Relaxed structures: HfMnAu4

In HfMnAu4, every Hf atom was replaced by Ti or Zr. Each began in the structure of HfMnAu4, and the atoms and the lattice relaxed within its symmetry.

HfMnAu4 (C2/m), spin-polarized, relaxed in optPBE-vdW (VASP):
{"group": "C2/m", "cell": {"a": 9.429, "b": 3.577, "c": 6.916, "beta": 111.13}, "sites": [["Au", "4i", 0.1605, 0.5, 0.3353], ["Au", "4i", 0.1643, 0.5, 0.8277], ["Hf", "2a", 0, 0, 0], ["Mn", "2c", 0, 0, 0.5]]}

TiMnAu4 (C2/m), spin-polarized, relaxed in PBEsol (our DFT code):
{"group": "C2/m", "cell": {"a": 9.185, "b": 3.372, "c": 6.797, "beta": 111.66}, "sites": [["Au", "4i", 0.161, 0.5, 0.3301], ["Au", "4i", 0.1638, 0.5, 0.8326], ["Mn", "2c", 0, 0, 0.5], ["Ti", "2a", 0, 0, 0]]}

TiMnAu4 (C2/m), spin-polarized, relaxed in optPBE-vdW (VASP):
{"group": "C2/m", "cell": {"a": 9.379, "b": 3.427, "c": 6.963, "beta": 111.57}, "sites": [["Au", "4i", 0.1606, 0.5, 0.3288], ["Au", "4i", 0.1622, 0.5, 0.8332], ["Mn", "2c", 0, 0, 0.5], ["Ti", "2a", 0, 0, 0]]}

TiMnAu4 (C2/m), spin-polarized, relaxed in HSE06 (our DFT code):
{"group": "C2/m", "cell": {"a": 9.311, "b": 3.395, "c": 6.936, "beta": 111.45}, "sites": [["Au", "4i", 0.1615, 0.5, 0.838], ["Au", "4i", 0.1625, 0.5, 0.325], ["Mn", "2c", 0, 0, 0.5], ["Ti", "2a", 0, 0, 0]]}

ZrMnAu4 (C2/m), spin-polarized, relaxed in PBEsol (our DFT code):
{"group": "C2/m", "cell": {"a": 9.266, "b": 3.547, "c": 6.756, "beta": 110.98}, "sites": [["Au", "4i", 0.1609, 0.5, 0.3397], ["Au", "4i", 0.1662, 0.5, 0.8249], ["Mn", "2c", 0, 0, 0.5], ["Zr", "2a", 0, 0, 0]]}

ZrMnAu4 (C2/m), spin-polarized, relaxed in optPBE-vdW (VASP):
{"group": "C2/m", "cell": {"a": 9.45, "b": 3.602, "c": 6.932, "beta": 111.02}, "sites": [["Au", "4i", 0.1605, 0.5, 0.338], ["Au", "4i", 0.1649, 0.5, 0.8259], ["Mn", "2c", 0, 0, 0.5], ["Zr", "2a", 0, 0, 0]]}

ZrMnAu4 (C2/m), spin-polarized, relaxed in r2SCAN+rVV10 (our DFT code):
{"group": "C2/m", "cell": {"a": 9.332, "b": 3.536, "c": 6.881, "beta": 111.17}, "sites": [["Au", "4i", 0.1617, 0.5, 0.3379], ["Au", "4i", 0.1654, 0.5, 0.8269], ["Mn", "2c", 0, 0, 0.5], ["Zr", "2a", 0, 0, 0]]}

ZrMnAu4 (C2/m), spin-polarized, relaxed in HSE06 (our DFT code):
{"group": "C2/m", "cell": {"a": 9.405, "b": 3.539, "c": 6.982, "beta": 111.27}, "sites": [["Au", "4i", 0.1624, 0.5, 0.3347], ["Au", "4i", 0.1652, 0.5, 0.8306], ["Mn", "2c", 0, 0, 0.5], ["Zr", "2a", 0, 0, 0]]}
